Relaxed crystal structures

K3Ag(SCN)4 (P21/c), relaxed in r2SCAN:
{"group": "P2_1/c", "cell": {"a": 14.398, "b": 12.788, "c": 7.824, "beta": 103.27}, "sites": [["K", "4e", 0.0199, 0.243, 0.0922], ["K", "4e", 0.1974, 0.0091, 0.8444], ["K", "4e", 0.4744, 0.7473, 0.9665], ["Ag", "4e", 0.277, 0.5136, 0.8666], ["C", "4e", 0.0404, 0.5285, 0.7596], ["C", "4e", 0.1889, 0.748, 0.6955], ["C", "4e", 0.2754, 0.226, 0.2091], ["C", "4e", 0.4426, 0.0314, 0.7334], ["N", "4e", 0.0122, 0.0868, 0.8303], ["N", "4e", 0.1266, 0.6973, 0.2149], ["N", "4e", 0.2195, 0.2072, 0.707], ["N", "4e", 0.493, 0.1032, 0.7766], ["S", "4e", 0.1122, 0.0543, 0.386], ["S", "4e", 0.2773, 0.6737, 0.667], ["S", "4e", 0.3537, 0.1315, 0.2119], ["S", "4e", 0.3726, 0.5706, 0.1761]]}

Li2AgPS4 (Pmn21), relaxed in r2SCAN:
{"group": "Pmn2_1", "cell": {"a": 7.707, "b": 6.568, "c": 6.349}, "sites": [["Ag", "2a", 0, 0.1502, 0], ["Li", "4b", 0.245, 0.3121, 0.4937], ["P", "2a", 0, 0.8124, 0.4999], ["S", "2a", 0, 0.1092, 0.5999], ["S", "2a", 0, 0.798, 0.1771], ["S", "4b", 0.2168, 0.6659, 0.6125]]}

KAg2SbS4 (I222), no spin, relaxed in r2SCAN:
{"group": "I222", "cell": {"a": 7.192, "b": 6.793, "c": 8.39}, "sites": [["K", "2a", 0, 0, 0], ["Ag", "4j", 0, 0.5, 0.3139], ["Sb", "2c", 0, 0, 0.5], ["S", "8k", 0.1906, 0.2, 0.3389]]}

K2AgVSe4 (Fddd), relaxed in r2SCAN:
{"group": "Fddd", "origin": 2, "cell": {"a": 5.987, "b": 13.443, "c": 23.174}, "sites": [["K", "16g", 0.125, 0.125, 0.4425], ["Ag", "8a", 0.125, 0.125, 0.125], ["V", "8b", 0.125, 0.125, 0.625], ["Se", "32h", 0.0823, 0.2723, 0.9338]]}

Rb2AgVS4 (Fddd), relaxed in r2SCAN:
{"group": "Fddd", "origin": 2, "cell": {"a": 5.817, "b": 13.482, "c": 23.318}, "sites": [["Rb", "16g", 0.125, 0.125, 0.4448], ["Ag", "8a", 0.125, 0.125, 0.125], ["V", "8b", 0.125, 0.125, 0.625], ["S", "32h", 0.0784, 0.2787, 0.9298]]}
